Relaxed crystal structures

Mg2WMo2O8 (Cmc21), relaxed in r2SCAN:
{"group": "Cmc2_1", "cell": {"a": 5.746, "b": 10.011, "c": 9.927}, "sites": [["Mg", "4a", 0, 0.3351, 0.95], ["Mg", "4a", 0, 0.3333, 0.5153], ["W", "4a", 0, 0.1462, 0.2536], ["Mo", "8b", 0.2173, 0.9265, 0.2534], ["O", "4a", 0, 0.003, 0.3964], ["O", "4a", 0, 0.3304, 0.1478], ["O", "4a", 0, 0.4861, 0.37], ["O", "8b", 0.7306, 0.7545, 0.3695], ["O", "4a", 0, 0.1668, 0.6354], ["O", "8b", 0.2494, 0.9137, 0.6365]]}

CaMgMo3O8 (P63mc), relaxed in r2SCAN:
{"group": "P6_3mc", "cell": {"a": 5.814, "c": 10.551}, "sites": [["Mg", "2b", "1/3", "2/3", 0.95], ["Ca", "2b", "1/3", "2/3", 0.5148], ["Mo", "6c", 0.1446, 0.8554, 0.2555], ["O", "2a", 0, 0, 0.3916], ["O", "2b", "1/3", "2/3", 0.1472], ["O", "6c", 0.4931, 0.5069, 0.3589], ["O", "6c", 0.1588, 0.8412, 0.6436]]}

Mg3MoN4 (I-43m), relaxed in r2SCAN:
{"group": "I-43m", "cell": {"a": 8.645}, "sites": [["Mo", "8c", 0.1371, 0.1371, 0.1371], ["Mg", "24g", 0.376, 0.376, 0.1258], ["N", "8c", 0.8837, 0.8837, 0.8837], ["N", "24g", 0.1234, 0.1234, 0.3593]]}

Ba2MgMoN4 (I-4), relaxed in r2SCAN:
{"group": "I-4", "cell": {"a": 5.939, "c": 7.897}, "sites": [["Mo", "2a", 0, 0, 0], ["Mg", "2c", 0, 0.5, 0.25], ["Ba", "2b", 0, 0, 0.5], ["Ba", "2d", 0, 0.5, 0.75], ["N", "8g", 0.1417, 0.2232, 0.1281]]}

Ba2MgMoN4 (P21), relaxed in r2SCAN:
{"group": "P2_1", "cell": {"a": 6.427, "b": 7.906, "c": 6.126, "beta": 110.33}, "sites": [["Mo", "2a", 0.1248, 0.142, 0.8267], ["Mg", "2a", 0.8974, 0.855, 0.6521], ["Ba", "2a", 0.3158, 0.5879, 0.9418], ["Ba", "2a", 0.6382, 0.438, 0.5755], ["N", "2a", 0.2373, 0.9266, 0.8111], ["N", "2a", 0.8178, 0.1157, 0.6806], ["N", "2a", 0.1935, 0.1987, 0.1376], ["N", "2a", 0.7395, 0.7943, 0.3149]]}

Ba2MgMoN4 (P3121), relaxed in r2SCAN:
{"group": "P3_121", "cell": {"a": 6.07, "c": 13.833}, "sites": [["Mg", "3a", 0.4366, 0, "1/3"], ["Mo", "3b", 0.435, 0, "5/6"], ["Ba", "6c", 0.3419, -0.0177, 0.5826], ["N", "6c", 0.4636, 0.3104, 0.4066], ["N", "6c", 0.4085, 0.2594, 0.8954]]}

Ba2MgMoN4 (P3121), relaxed in PBEsol:
{"group": "P3_121", "cell": {"a": 6.027, "c": 13.733}, "sites": [["Mg", "3a", 0.4353, 0, "1/3"], ["Mo", "3b", 0.4316, 0, "5/6"], ["Ba", "6c", 0.3436, -0.0172, 0.5825], ["N", "6c", 0.4658, 0.3137, 0.4057], ["N", "6c", 0.4049, 0.2616, 0.8949]]}

Sr2MgMoN4 (P3121), relaxed in PBEsol:
{"group": "P3_121", "cell": {"a": 5.838, "c": 13.329}, "sites": [["Mg", "3a", 0.4275, 0, "1/3"], ["Mo", "3b", 0.4202, 0, "5/6"], ["Sr", "6c", 0.3471, -0.0128, 0.5829], ["N", "6c", 0.4568, 0.3244, 0.4003], ["N", "6c", 0.3954, 0.2783, 0.8894]]}

K4MgMoN4 (I222), relaxed in PBEsol:
{"group": "I222", "cell": {"a": 6.205, "b": 10.746, "c": 5.48}, "sites": [["Mo", "2a", 0, 0, 0], ["Mg", "2c", 0, 0, 0.5], ["K", "8k", 0.1164, 0.3422, 0.2477], ["N", "8k", 0.171, 0.0933, 0.2173]]}

K4MgMoN4 (Pban), relaxed in PBEsol:
{"group": "Pban", "origin": 1, "cell": {"a": 6.206, "b": 10.762, "c": 5.478}, "sites": [["Mo", "2a", 0, 0, 0], ["Mg", "2d", 0, 0, 0.5], ["K", "8m", 0.1166, 0.3419, 0.2477], ["N", "8m", 0.1708, 0.0931, 0.2176]]}

Sr2MgMoN4 (Pnma), relaxed in PBEsol:
{"group": "Pnma", "cell": {"a": 11.968, "b": 5.905, "c": 6.758}, "sites": [["Sr", "4c", 0.1154, 0.25, 0.1256], ["Sr", "4c", 0.1256, 0.25, 0.6244], ["Mg", "4c", 0.3536, 0.25, 0.3733], ["Mo", "4c", 0.3576, 0.25, 0.8748], ["N", "4c", 0.4439, 0.25, 0.1058], ["N", "4c", 0.4469, 0.25, 0.6426], ["N", "8d", 0.2378, 0.5053, 0.3731]]}

Rb4MgMoN4 (I222), relaxed in r2SCAN:
{"group": "I222", "cell": {"a": 6.645, "b": 11.34, "c": 5.534}, "sites": [["Mo", "2a", 0, 0, 0], ["Mg", "2c", 0, 0, 0.5], ["Rb", "8k", 0.1311, 0.3423, 0.2462], ["N", "8k", 0.1587, 0.0885, 0.2171]]}
